Relaxed structures from a DFT study of an adatom of Bi on free-standing monolayer GaS

They can include metastable forms and reference structures, such as a clean host or a free molecule. Learned potentials proposed many of the starting structures, and made any amorphous part.

A slab (BiGa72S72, charge +2, net moment 1 μB), relaxed in r2SCAN+rVV10:
145
Lattice="21.4627 0 0 -10.7314 18.5873 0 0 0 21" pbc="T T F"
S -7.101 14.427 7.235
S -0.003 2.091 7.312
S 7.158 2.07 7.348
S 10.729 2.068 7.342
S 14.301 2.07 7.333
S 17.876 2.08 7.325
S -1.788 5.17 7.337
S 1.794 5.165 7.346
S 12.517 5.164 7.342
S 16.094 5.17 7.335
S -3.573 8.259 7.337
S 0.006 8.259 7.342
S 10.73 8.256 7.348
S 14.307 8.26 7.339
S -5.352 11.345 7.324
S 12.518 11.35 7.345
S -1.779 11.354 7.333
S 1.794 11.355 7.342
S 5.367 11.353 7.346
S 7.131 14.447 7.312
S 10.704 14.441 7.264
S -3.558 14.452 7.324
S 0.004 14.455 7.337
S 3.572 14.454 7.337
S -8.943 17.587 7.264
S -5.358 17.562 7.345
S -1.788 17.557 7.339
S 1.782 17.555 7.335
S 5.348 17.556 7.325
S 8.916 17.57 7.279
S 3.584 2.07 7.367
S 5.369 5.162 7.354
S 8.942 5.164 7.351
S 3.583 8.258 7.351
S 7.157 8.259 7.354
S 8.943 11.352 7.367
Ga -8.913 15.472 8.167
Ga 21.439 0.019 8.31
Ga 8.915 15.501 8.31
Ga 7.179 0.013 8.417
Ga 10.734 0.006 8.415
Ga 14.29 0.009 8.407
Ga 17.853 0.019 8.374
Ga 1.782 3.113 8.41
Ga 5.389 3.11 8.43
Ga 8.953 3.102 8.424
Ga 12.516 3.101 8.416
Ga 16.08 3.11 8.407
Ga 19.66 3.114 8.399
Ga 0 6.201 8.417
Ga 3.582 6.199 8.427
Ga 7.159 6.193 8.429
Ga 10.733 6.186 8.424
Ga 14.305 6.191 8.415
Ga 17.881 6.198 8.413
Ga -5.359 9.28 8.41
Ga -1.783 9.29 8.413
Ga 1.791 9.293 8.421
Ga 5.366 9.289 8.427
Ga 8.944 9.268 8.43
Ga 12.522 9.266 8.417
Ga -7.132 12.378 8.366
Ga -3.561 12.382 8.399
Ga 0.006 12.389 8.413
Ga 3.573 12.389 8.417
Ga 7.138 12.39 8.41
Ga 10.734 12.398 8.363
Ga -5.342 15.477 8.365
Ga -1.773 15.491 8.41
Ga 1.785 15.492 8.413
Ga 5.345 15.495 8.4
Ga -7.158 18.582 8.363
Ga -8.812 15.414 10.574
Ga 21.344 0.074 10.743
Ga 8.82 15.556 10.743
Ga 14.285 0.012 10.847
Ga 17.809 0.045 10.819
Ga 3.725 0.068 10.824
Ga 1.786 3.108 10.846
Ga 16.076 3.113 10.847
Ga 19.65 3.119 10.841
Ga -5.358 9.278 10.848
Ga 10.747 12.23 10.824
Ga -7.128 12.351 10.808
Ga -3.561 12.382 10.837
Ga 7.144 12.389 10.846
Ga -5.317 15.488 10.808
Ga -1.771 15.491 10.848
Ga 5.335 15.501 10.841
Ga 7.204 0.018 10.857
Ga 10.74 0.006 10.855
Ga 5.4 3.119 10.869
Ga 8.957 3.102 10.865
Ga 12.517 3.1 10.856
Ga 0 6.199 10.855
Ga 3.58 6.197 10.866
Ga 7.161 6.192 10.87
Ga 10.735 6.181 10.865
Ga 14.308 6.186 10.855
Ga 17.881 6.198 10.853
Ga 12.53 9.242 10.857
Ga -1.783 9.29 10.853
Ga 1.79 9.293 10.86
Ga 5.366 9.29 10.866
Ga 8.942 9.254 10.87
Ga 0.006 12.389 10.853
Ga 3.575 12.39 10.856
Ga 1.785 15.493 10.853
S 10.76 14.534 11.765
S -8.995 17.491 11.764
S -0.009 2.046 11.914
S 3.58 2.061 11.937
S 7.165 2.064 11.949
S 10.736 2.064 11.939
S 14.306 2.067 11.931
S 17.874 2.073 11.922
S -1.789 5.16 11.931
S 1.787 5.15 11.936
S 8.946 5.161 11.947
S 12.524 5.16 11.939
S 16.097 5.164 11.934
S -3.574 8.261 11.932
S 0.002 8.258 11.935
S 3.579 8.26 11.942
S 10.738 8.253 11.95
S 14.318 8.255 11.938
S 12.545 11.347 11.926
S -5.365 11.362 11.915
S -1.788 11.359 11.927
S 1.793 11.36 11.935
S 5.376 11.367 11.937
S 8.948 11.359 11.937
S -7.167 14.464 11.862
S -3.579 14.455 11.915
S 0.002 14.455 11.932
S 3.58 14.46 11.931
S 7.167 14.475 11.913
S -5.343 17.539 11.926
S -1.778 17.55 11.938
S 1.788 17.555 11.934
S 5.353 17.561 11.922
S 8.916 17.571 11.877
S 5.367 5.165 11.952
S 7.154 8.259 11.953
Bi 11.593 16.025 13.765

A slab (BiGa72S72, charge +1, net moment 2 μB), relaxed in r2SCAN+rVV10:
145
Lattice="21.4627 0 0 -10.7314 18.5873 0 0 0 21" pbc="T T F"
S 0.007 2.085 7.006
S 3.584 2.069 7.043
S 10.728 2.067 7.048
S 14.302 2.069 7.038
S 17.88 2.084 7.007
S -1.788 5.172 7.039
S 1.793 5.17 7.044
S 12.518 5.165 7.048
S 16.094 5.171 7.04
S -3.577 8.264 7.048
S 0.001 8.264 7.049
S 10.732 8.258 7.05
S 14.309 8.261 7.049
S -5.363 11.357 7.049
S 1.786 11.357 7.049
S 5.362 11.352 7.043
S 8.943 11.351 7.044
S 12.524 11.352 7.044
S 7.141 14.441 7.007
S 10.746 14.441 7.008
S -7.146 14.452 7.041
S -3.574 14.455 7.049
S -0.003 14.455 7.048
S 3.57 14.451 7.037
S -8.922 17.55 7.008
S -5.357 17.554 7.044
S -1.789 17.554 7.049
S 1.78 17.554 7.04
S 5.346 17.55 7.006
S 8.944 17.554 7.019
S 7.157 2.066 7.05
S 5.369 5.165 7.05
S 8.943 5.163 7.052
S 3.577 8.261 7.051
S 7.154 8.258 7.051
S -1.788 11.359 7.052
Ga 0.023 0.014 8.026
Ga 17.864 0.012 8.026
Ga 8.943 15.463 8.027
Ga 3.591 0.003 8.105
Ga 7.16 0.003 8.123
Ga 10.726 0.003 8.121
Ga 14.295 0.004 8.1
Ga -1.788 3.105 8.084
Ga 1.798 3.108 8.104
Ga 5.375 3.103 8.123
Ga 8.943 3.1 8.126
Ga 12.512 3.102 8.119
Ga 16.087 3.108 8.101
Ga -3.58 6.202 8.116
Ga 0.004 6.202 8.117
Ga 3.583 6.199 8.124
Ga 7.157 6.194 8.128
Ga 10.73 6.194 8.126
Ga 14.304 6.198 8.121
Ga -5.366 9.293 8.125
Ga -1.788 9.295 8.125
Ga 1.789 9.293 8.126
Ga 5.366 9.287 8.124
Ga 8.943 9.283 8.123
Ga 12.52 9.286 8.123
Ga -7.15 12.385 8.118
Ga -3.575 12.39 8.125
Ga -0.001 12.391 8.125
Ga 3.574 12.385 8.116
Ga 7.15 12.378 8.105
Ga 10.735 12.378 8.105
Ga -8.937 15.486 8.087
Ga -5.358 15.489 8.118
Ga -1.788 15.49 8.124
Ga 1.782 15.489 8.115
Ga 5.359 15.485 8.084
Ga 3.607 0.008 10.547
Ga 14.28 0.009 10.541
Ga 0.127 0.074 10.458
Ga 17.762 0.071 10.456
Ga -1.787 3.106 10.523
Ga 1.811 3.118 10.546
Ga 16.075 3.118 10.542
Ga 7.148 12.363 10.546
Ga 10.739 12.362 10.546
Ga 8.945 15.343 10.458
Ga -8.934 15.484 10.525
Ga 5.359 15.485 10.523
Ga 7.162 0.004 10.562
Ga 10.725 0.004 10.559
Ga 5.377 3.104 10.561
Ga 8.943 3.101 10.565
Ga 12.509 3.104 10.557
Ga -3.58 6.201 10.553
Ga 0.003 6.201 10.555
Ga 3.585 6.2 10.562
Ga 7.157 6.194 10.566
Ga 10.729 6.194 10.565
Ga 14.302 6.2 10.559
Ga -5.365 9.293 10.563
Ga -1.788 9.295 10.563
Ga 1.789 9.293 10.564
Ga 5.366 9.286 10.562
Ga 8.944 9.28 10.561
Ga 12.521 9.285 10.561
Ga -7.15 12.386 10.556
Ga -3.575 12.391 10.563
Ga -0.001 12.391 10.563
Ga 3.575 12.386 10.554
Ga -5.359 15.489 10.556
Ga -1.788 15.489 10.563
Ga 1.784 15.489 10.552
S 8.943 17.555 11.396
S 0.001 2.062 11.613
S 3.578 2.065 11.628
S 7.156 2.065 11.64
S 10.732 2.065 11.638
S 14.308 2.065 11.624
S 17.884 2.062 11.609
S -1.789 5.15 11.62
S 1.79 5.163 11.634
S 5.367 5.163 11.641
S 8.944 5.163 11.643
S 12.52 5.163 11.638
S 16.097 5.163 11.632
S -3.576 8.257 11.637
S 0 8.257 11.638
S 3.578 8.261 11.641
S 7.155 8.26 11.641
S 10.732 8.26 11.641
S 14.309 8.26 11.639
S -5.368 11.36 11.638
S -1.788 11.359 11.64
S 1.792 11.361 11.637
S 5.366 11.358 11.634
S 8.943 11.358 11.628
S 12.521 11.358 11.634
S -7.165 14.463 11.622
S -3.579 14.458 11.638
S 0.004 14.458 11.636
S 3.589 14.463 11.619
S 7.158 14.458 11.612
S 10.729 14.457 11.614
S -8.944 17.556 11.612
S -5.364 17.555 11.635
S -1.787 17.555 11.639
S 1.789 17.555 11.63
S 5.368 17.557 11.609
Bi 8.944 17.552 13.994

A slab (BiGa72S72, charge +2, net moment 1 μB), relaxed in HSE06:
145
Lattice="21.5908 0 0 -10.7954 18.6982 0 0 0 21" pbc="T T F"
S -7.144 14.512 7.236
S -0.004 2.103 7.318
S 10.792 2.081 7.347
S 14.385 2.083 7.337
S 17.981 2.093 7.329
S -1.8 5.201 7.341
S 12.59 5.196 7.346
S 16.188 5.201 7.339
S -3.596 8.308 7.34
S 0.006 8.308 7.346
S 14.391 8.309 7.342
S -5.385 11.413 7.329
S -1.79 11.422 7.337
S 1.804 11.423 7.346
S 12.592 11.416 7.348
S -3.58 14.54 7.329
S 0.003 14.542 7.341
S 3.592 14.541 7.341
S 7.173 14.534 7.317
S 10.766 14.527 7.271
S -8.998 17.693 7.272
S -5.391 17.668 7.35
S -1.799 17.663 7.343
S 1.791 17.661 7.339
S 5.379 17.662 7.329
S 8.968 17.676 7.283
S 3.605 2.082 7.372
S 7.2 2.083 7.354
S 1.805 5.196 7.351
S 5.401 5.193 7.361
S 8.995 5.195 7.357
S 3.604 8.307 7.356
S 7.2 8.308 7.361
S 10.792 8.305 7.353
S 5.399 11.421 7.351
S 8.995 11.419 7.37
Ga -8.965 15.564 8.156
Ga 21.564 0.02 8.306
Ga 8.965 15.595 8.304
Ga 7.223 0.014 8.414
Ga 10.798 0.007 8.41
Ga 14.374 0.011 8.402
Ga 17.957 0.02 8.371
Ga 1.793 3.132 8.407
Ga 5.42 3.129 8.429
Ga 9.005 3.121 8.421
Ga 12.589 3.119 8.411
Ga 16.174 3.129 8.402
Ga 19.774 3.133 8.395
Ga -0.001 6.238 8.412
Ga 3.603 6.236 8.424
Ga 7.202 6.23 8.427
Ga 10.796 6.223 8.421
Ga 14.389 6.228 8.41
Ga 17.987 6.235 8.408
Ga -1.794 9.346 8.408
Ga 1.801 9.348 8.416
Ga 5.397 9.344 8.424
Ga 8.997 9.323 8.428
Ga 12.595 9.32 8.413
Ga 16.198 9.334 8.405
Ga -7.177 12.452 8.36
Ga -3.582 12.456 8.394
Ga 0.006 12.464 8.408
Ga 3.593 12.464 8.412
Ga 7.181 12.463 8.406
Ga 10.798 12.469 8.357
Ga -5.376 15.571 8.361
Ga -1.784 15.585 8.405
Ga 1.795 15.586 8.408
Ga 5.375 15.589 8.395
Ga -7.199 18.694 8.36
Ga -8.86 15.504 10.587
Ga 17.911 0.047 10.84
Ga 3.755 0.073 10.845
Ga 21.462 0.077 10.763
Ga 10.811 12.292 10.841
Ga -7.171 12.425 10.828
Ga -5.349 15.58 10.828
Ga 8.866 15.656 10.762
Ga 7.25 0.02 10.879
Ga 10.803 0.007 10.875
Ga 14.367 0.014 10.866
Ga 1.796 3.127 10.867
Ga 5.433 3.139 10.893
Ga 9.011 3.122 10.886
Ga 12.59 3.119 10.875
Ga 16.168 3.133 10.866
Ga 19.764 3.14 10.861
Ga -0.001 6.236 10.875
Ga 3.601 6.235 10.887
Ga 7.203 6.229 10.892
Ga 10.798 6.218 10.886
Ga 14.392 6.223 10.874
Ga 17.986 6.235 10.871
Ga -1.794 9.346 10.871
Ga 1.8 9.349 10.879
Ga 5.397 9.346 10.887
Ga 8.994 9.307 10.892
Ga 12.604 9.293 10.878
Ga 16.2 9.332 10.867
Ga -3.581 12.456 10.856
Ga 0.006 12.464 10.871
Ga 3.595 12.465 10.875
Ga 7.186 12.463 10.866
Ga -1.781 15.585 10.868
Ga 1.794 15.587 10.871
Ga 5.364 15.594 10.86
S 10.828 14.633 11.781
S -9.057 17.587 11.783
S -0.012 2.06 11.925
S 14.389 2.081 11.942
S 17.977 2.088 11.933
S -1.802 5.193 11.942
S 1.796 5.182 11.948
S 16.192 5.196 11.945
S -3.596 8.311 11.942
S 0.001 8.307 11.945
S -5.397 11.429 11.925
S -1.799 11.427 11.938
S 1.803 11.428 11.945
S 5.407 11.436 11.948
S 12.621 11.412 11.939
S -3.6 14.541 11.925
S 0.001 14.542 11.942
S 3.599 14.546 11.942
S -7.211 14.551 11.875
S 7.207 14.562 11.924
S -5.372 17.644 11.941
S 1.797 17.66 11.945
S 5.381 17.667 11.933
S 8.964 17.678 11.894
S 3.601 2.075 11.953
S 7.208 2.078 11.964
S 10.8 2.077 11.951
S 5.399 5.197 11.966
S 8.999 5.193 11.96
S 12.598 5.191 11.951
S 3.599 8.31 11.954
S 7.196 8.309 11.966
S 10.801 8.301 11.963
S 14.404 8.303 11.95
S 9 11.427 11.951
S -1.787 17.655 11.951
Bi 11.663 16.117 13.764

A slab (BiGa72S72, charge +1, net moment 2 μB), relaxed in HSE06:
145
Lattice="21.5908 0 0 -10.7954 18.6982 0 0 0 21" pbc="T T F"
S 0.004 2.091 6.982
S 3.602 2.08 7.001
S 7.199 2.078 6.999
S 10.794 2.078 6.999
S 14.39 2.08 7.001
S 17.988 2.091 6.983
S -1.799 5.197 6.999
S 1.802 5.197 6.999
S 5.399 5.195 6.999
S 8.996 5.194 6.999
S 12.593 5.195 6.999
S 16.191 5.197 6.999
S -3.599 8.311 7
S 0 8.311 7
S 3.599 8.31 6.999
S 7.197 8.308 6.998
S 10.796 8.308 6.998
S 14.394 8.31 7
S -5.397 11.426 7
S -1.799 11.426 7
S 1.799 11.426 7
S 5.396 11.423 6.999
S 8.996 11.422 7.001
S 12.597 11.423 6.999
S -7.193 14.541 6.999
S -3.597 14.543 7
S -0.001 14.543 7
S 3.595 14.541 6.999
S 7.187 14.532 6.982
S 10.805 14.532 6.982
S -8.982 17.656 6.983
S -5.393 17.66 6.999
S -1.799 17.659 7
S 1.795 17.66 6.999
S 5.384 17.656 6.983
S 8.996 17.659 7.001
Ga 0.02 0.011 8.002
Ga 17.972 0.011 8.002
Ga -1.799 3.124 8.048
Ga -8.989 15.578 8.047
Ga 5.391 15.578 8.047
Ga 8.996 15.558 8.002
Ga 3.613 0.004 8.058
Ga 7.202 0.003 8.065
Ga 10.79 0.003 8.065
Ga 14.38 0.004 8.058
Ga 1.81 3.126 8.058
Ga 5.407 3.121 8.064
Ga 8.996 3.119 8.065
Ga 12.586 3.121 8.064
Ga 16.183 3.126 8.058
Ga -3.602 6.238 8.064
Ga 0.003 6.238 8.063
Ga 3.604 6.235 8.065
Ga 7.199 6.231 8.065
Ga 10.793 6.231 8.065
Ga 14.388 6.235 8.065
Ga -5.398 9.349 8.066
Ga 1.8 9.349 8.065
Ga 5.398 9.343 8.065
Ga 8.996 9.339 8.064
Ga 12.594 9.342 8.065
Ga -1.799 9.35 8.065
Ga -7.194 12.459 8.064
Ga -3.597 12.464 8.065
Ga -0.001 12.464 8.065
Ga 3.596 12.46 8.063
Ga 7.194 12.451 8.058
Ga 10.799 12.451 8.058
Ga -5.391 15.582 8.064
Ga -1.799 15.582 8.066
Ga 1.793 15.582 8.064
Ga 3.63 0.01 10.523
Ga 7.205 0.004 10.527
Ga 10.787 0.004 10.527
Ga 14.362 0.01 10.523
Ga 0.125 0.072 10.458
Ga 17.868 0.072 10.458
Ga -1.799 3.128 10.509
Ga 1.824 3.138 10.523
Ga 5.411 3.124 10.527
Ga 8.996 3.119 10.527
Ga 12.582 3.124 10.527
Ga 16.169 3.139 10.523
Ga -3.602 6.239 10.525
Ga 0.004 6.239 10.525
Ga 3.607 6.237 10.527
Ga 7.2 6.231 10.527
Ga 10.793 6.231 10.527
Ga 14.386 6.237 10.527
Ga -5.398 9.349 10.528
Ga 1.8 9.349 10.528
Ga 5.398 9.34 10.527
Ga 8.996 9.334 10.527
Ga 12.595 9.34 10.527
Ga -1.799 9.35 10.527
Ga 7.19 12.433 10.523
Ga 10.803 12.433 10.523
Ga -7.193 12.459 10.525
Ga -3.597 12.464 10.527
Ga -0.001 12.464 10.527
Ga 3.595 12.459 10.525
Ga 8.996 15.437 10.458
Ga -8.986 15.576 10.509
Ga -5.391 15.581 10.525
Ga -1.799 15.582 10.528
Ga 1.792 15.581 10.525
Ga 5.388 15.576 10.509
S 8.996 17.659 11.418
S 0.005 2.082 11.589
S 3.604 2.081 11.593
S 7.199 2.078 11.597
S 10.793 2.078 11.597
S 14.388 2.081 11.593
S 17.988 2.082 11.589
S -1.799 5.187 11.587
S 1.802 5.199 11.596
S 5.4 5.195 11.597
S 8.996 5.194 11.596
S 12.593 5.195 11.597
S 16.191 5.199 11.596
S -3.598 8.309 11.595
S 0 8.309 11.595
S 3.599 8.31 11.596
S 7.197 8.308 11.596
S 10.796 8.308 11.597
S 14.394 8.31 11.596
S -5.398 11.427 11.595
S -1.799 11.426 11.595
S 1.8 11.427 11.595
S 5.395 11.422 11.596
S 8.996 11.42 11.593
S 12.598 11.422 11.596
S -7.202 14.546 11.588
S -3.599 14.543 11.595
S 0.001 14.543 11.595
S 3.604 14.546 11.588
S 7.195 14.537 11.589
S 10.797 14.537 11.589
S -8.99 17.661 11.589
S -5.392 17.659 11.597
S -1.799 17.659 11.597
S 1.794 17.659 11.596
S 5.391 17.661 11.589
Bi 8.998 17.657 14.018

A slab (BiGa72S72, charge -1, net moment 2 μB), relaxed in r2SCAN+rVV10:
145
Lattice="21.4627 0 0 -10.7314 18.5873 0 0 0 21" pbc="T T F"
S 17.886 2.043 6.462
S -0.01 2.059 6.511
S 3.573 2.067 6.494
S 7.155 2.065 6.495
S 10.736 2.067 6.494
S 14.319 2.059 6.51
S -1.784 5.163 6.506
S 1.789 5.158 6.494
S 5.366 5.163 6.494
S 8.943 5.163 6.494
S 12.521 5.158 6.494
S 16.094 5.162 6.506
S -3.577 8.264 6.489
S 0.001 8.263 6.488
S 3.578 8.261 6.496
S 7.155 8.261 6.494
S 10.732 8.261 6.496
S 14.309 8.263 6.488
S -5.365 11.359 6.493
S -1.788 11.359 6.493
S 1.788 11.358 6.488
S 5.37 11.362 6.494
S 8.939 11.362 6.495
S 12.522 11.358 6.488
S -7.152 14.455 6.489
S -3.577 14.457 6.493
S -0.002 14.455 6.489
S 3.58 14.454 6.506
S 7.155 14.469 6.511
S 10.73 14.454 6.507
S -8.941 17.557 6.506
S -5.363 17.554 6.488
S -1.79 17.554 6.488
S 1.788 17.557 6.505
S 5.387 17.566 6.466
S 8.924 17.565 6.465
Ga 16.163 3.058 7.545
Ga 19.61 3.058 7.545
Ga 5.368 15.565 7.547
Ga 8.941 15.565 7.547
Ga 3.644 18.551 7.546
Ga 10.665 18.55 7.546
Ga 3.574 -0.002 7.565
Ga 10.736 -0.002 7.564
Ga 1.769 3.086 7.569
Ga 5.36 3.095 7.566
Ga 8.949 3.095 7.566
Ga 12.541 3.086 7.568
Ga -3.576 6.191 7.564
Ga -0.002 6.193 7.565
Ga 3.572 6.192 7.566
Ga 7.155 6.196 7.566
Ga 10.737 6.192 7.566
Ga 14.312 6.193 7.565
Ga -5.364 9.29 7.564
Ga -1.789 9.29 7.564
Ga 1.785 9.296 7.564
Ga 5.367 9.3 7.566
Ga 8.943 9.3 7.566
Ga 12.524 9.296 7.564
Ga -7.156 12.394 7.564
Ga -3.577 12.391 7.565
Ga 0.003 12.394 7.564
Ga 3.579 12.396 7.565
Ga 7.155 12.415 7.57
Ga 10.731 12.395 7.565
Ga -5.368 15.49 7.564
Ga -1.785 15.49 7.564
Ga 1.793 15.492 7.565
Ga 12.516 15.492 7.565
Ga -3.577 18.583 7.563
Ga 17.888 0.003 8.043
Ga 3.58 -0.002 9.997
Ga 10.73 -0.002 9.997
Ga 14.344 0.005 9.991
Ga 21.428 0.004 9.991
Ga 1.783 3.094 10.005
Ga 5.362 3.096 10.003
Ga 8.947 3.096 10.003
Ga 12.527 3.094 10.005
Ga 16.111 3.064 9.99
Ga 19.661 3.064 9.99
Ga 0.001 6.198 9.997
Ga 3.574 6.193 10.003
Ga 7.155 6.196 10.003
Ga 10.736 6.193 10.003
Ga 14.309 6.198 9.997
Ga 17.886 6.19 10
Ga -5.364 9.291 10.002
Ga -1.789 9.29 10.002
Ga 1.785 9.296 10.001
Ga 5.366 9.298 10.003
Ga 8.943 9.298 10.003
Ga 12.525 9.296 10.001
Ga -7.156 12.394 10.002
Ga -3.577 12.391 10.001
Ga 0.002 12.394 10.002
Ga 3.575 12.39 9.997
Ga 7.155 12.399 10.006
Ga 10.735 12.39 9.998
Ga -5.368 15.49 10.002
Ga -1.785 15.49 10.002
Ga 1.794 15.492 10
Ga 5.388 15.517 9.992
Ga 8.921 15.518 9.992
Ga 12.515 15.492 10.001
Ga -3.577 18.582 10
S -0.001 2.064 11.083
S 3.579 2.065 11.078
S 7.155 2.064 11.073
S 10.731 2.065 11.078
S 14.31 2.065 11.083
S -1.777 5.166 11.057
S 1.79 5.164 11.079
S 5.367 5.163 11.076
S 8.943 5.163 11.076
S 12.52 5.164 11.079
S 16.087 5.166 11.057
S -3.577 8.262 11.077
S 0.001 8.264 11.077
S 3.576 8.261 11.073
S 7.155 8.26 11.077
S 10.733 8.261 11.073
S 14.308 8.264 11.077
S -5.365 11.359 11.073
S -1.788 11.359 11.073
S 1.786 11.356 11.077
S 5.365 11.358 11.079
S 8.944 11.358 11.079
S 12.523 11.356 11.078
S 3.58 14.445 11.058
S 10.729 14.445 11.058
S -7.153 14.456 11.077
S -3.577 14.456 11.073
S -0.001 14.456 11.077
S 7.155 14.459 11.085
S -8.933 17.563 11.058
S -5.361 17.553 11.077
S -1.792 17.554 11.077
S 1.78 17.562 11.058
S 17.886 2.25 11.246
S 5.205 17.462 11.246
S 9.105 17.461 11.248
Ga 17.886 -0.001 11.844
Bi 17.88 0.001 14.538

A slab (BiGa72S72, charge -1), relaxed in r2SCAN+rVV10:
145
Lattice="21.4627 0 0 -10.7314 18.5873 0 0 0 21" pbc="T T F"
S -1.781 5.19 6.95
S 16.091 5.19 6.95
S 5.383 17.554 6.948
S 8.929 17.553 6.944
S 0 2.043 6.99
S 14.31 2.043 6.989
S 3.577 2.061 6.982
S 7.155 2.061 6.991
S 10.733 2.061 6.982
S 17.886 2.053 6.984
S 1.786 5.155 6.986
S 5.366 5.157 6.982
S 8.944 5.157 6.982
S 12.524 5.155 6.985
S -3.576 8.275 6.978
S 0.004 8.27 6.973
S 3.577 8.257 6.98
S 7.155 8.255 6.979
S 10.733 8.258 6.98
S 14.306 8.27 6.973
S -5.366 11.367 6.983
S -1.787 11.367 6.983
S 1.788 11.36 6.977
S 5.369 11.356 6.979
S 8.941 11.356 6.979
S 12.522 11.36 6.977
S -7.154 14.461 6.986
S -3.576 14.462 6.99
S 0.002 14.461 6.986
S 3.58 14.451 7
S 7.155 14.462 7.007
S 10.731 14.451 7.001
S -8.954 17.562 7.028
S -5.367 17.554 6.989
S -1.786 17.554 6.988
S 1.803 17.562 7.028
Ga 16.133 3.094 7.993
Ga 19.639 3.094 7.994
Ga -3.576 6.192 8.03
Ga -0.008 6.199 8.045
Ga 14.317 6.199 8.045
Ga -5.368 9.299 8.05
Ga -1.785 9.299 8.05
Ga 5.368 15.559 8.042
Ga 8.942 15.559 8.041
Ga 3.572 0 8.068
Ga 10.738 0 8.068
Ga 1.772 3.078 8.055
Ga 5.359 3.091 8.058
Ga 8.951 3.091 8.058
Ga 12.538 3.078 8.055
Ga 3.573 6.189 8.052
Ga 7.155 6.19 8.053
Ga 10.737 6.189 8.052
Ga 1.789 9.298 8.05
Ga 5.367 9.295 8.051
Ga 8.943 9.295 8.051
Ga 12.521 9.298 8.05
Ga -7.158 12.398 8.057
Ga -3.576 12.396 8.058
Ga 0.006 12.398 8.057
Ga 3.581 12.392 8.054
Ga 7.155 12.404 8.055
Ga 10.729 12.391 8.055
Ga -5.37 15.491 8.063
Ga -1.783 15.491 8.063
Ga 1.798 15.488 8.068
Ga 12.512 15.488 8.068
Ga 3.67 18.549 8.063
Ga 10.64 18.548 8.063
Ga -3.576 18.58 8.062
Ga 7.158 18.553 8.53
Ga -1.721 3.146 10.426
Ga 16.029 3.146 10.426
Ga 3.572 -0.001 10.5
Ga 10.739 0 10.499
Ga 14.392 0.009 10.522
Ga 21.38 0.009 10.521
Ga 1.778 3.085 10.492
Ga 5.359 3.092 10.495
Ga 8.95 3.092 10.495
Ga 12.531 3.085 10.491
Ga -3.576 6.191 10.472
Ga 0.001 6.208 10.483
Ga 3.574 6.19 10.488
Ga 7.155 6.189 10.489
Ga 10.736 6.19 10.488
Ga 14.309 6.209 10.482
Ga -5.367 9.297 10.486
Ga -1.785 9.297 10.486
Ga 1.789 9.297 10.487
Ga 5.366 9.289 10.488
Ga 8.944 9.29 10.488
Ga 12.521 9.297 10.487
Ga -7.158 12.397 10.495
Ga -3.576 12.395 10.494
Ga 0.005 12.397 10.495
Ga 3.577 12.382 10.487
Ga 7.155 12.379 10.49
Ga 10.733 12.382 10.487
Ga -5.371 15.49 10.501
Ga -1.782 15.49 10.501
Ga 1.802 15.49 10.502
Ga 5.391 15.504 10.489
Ga 8.919 15.504 10.487
Ga 12.508 15.49 10.502
Ga -3.576 18.58 10.499
S 17.886 2.166 11.419
S -0.013 2.083 11.587
S 3.575 2.067 11.576
S 7.155 2.064 11.566
S 10.735 2.067 11.576
S 14.322 2.083 11.588
S -1.78 5.186 11.56
S 1.785 5.163 11.557
S 5.365 5.161 11.565
S 8.945 5.161 11.564
S 12.525 5.163 11.557
S 16.089 5.186 11.56
S -3.576 8.262 11.55
S 0.003 8.27 11.564
S 3.576 8.256 11.56
S 7.155 8.253 11.562
S 10.734 8.256 11.56
S 14.307 8.27 11.564
S 5.365 11.345 11.567
S 8.945 11.345 11.567
S -5.365 11.361 11.565
S -1.788 11.361 11.564
S 1.787 11.352 11.568
S 12.523 11.352 11.568
S 3.582 14.43 11.554
S 7.155 14.433 11.568
S 10.728 14.43 11.553
S -7.155 14.456 11.576
S -3.576 14.457 11.57
S 0.002 14.456 11.576
S -8.951 17.566 11.553
S -5.365 17.554 11.577
S -1.787 17.554 11.576
S 1.799 17.566 11.554
S 5.226 17.415 11.794
S 9.086 17.413 11.794
Ga 7.157 18.516 12.461
Bi 17.883 1.986 14.056
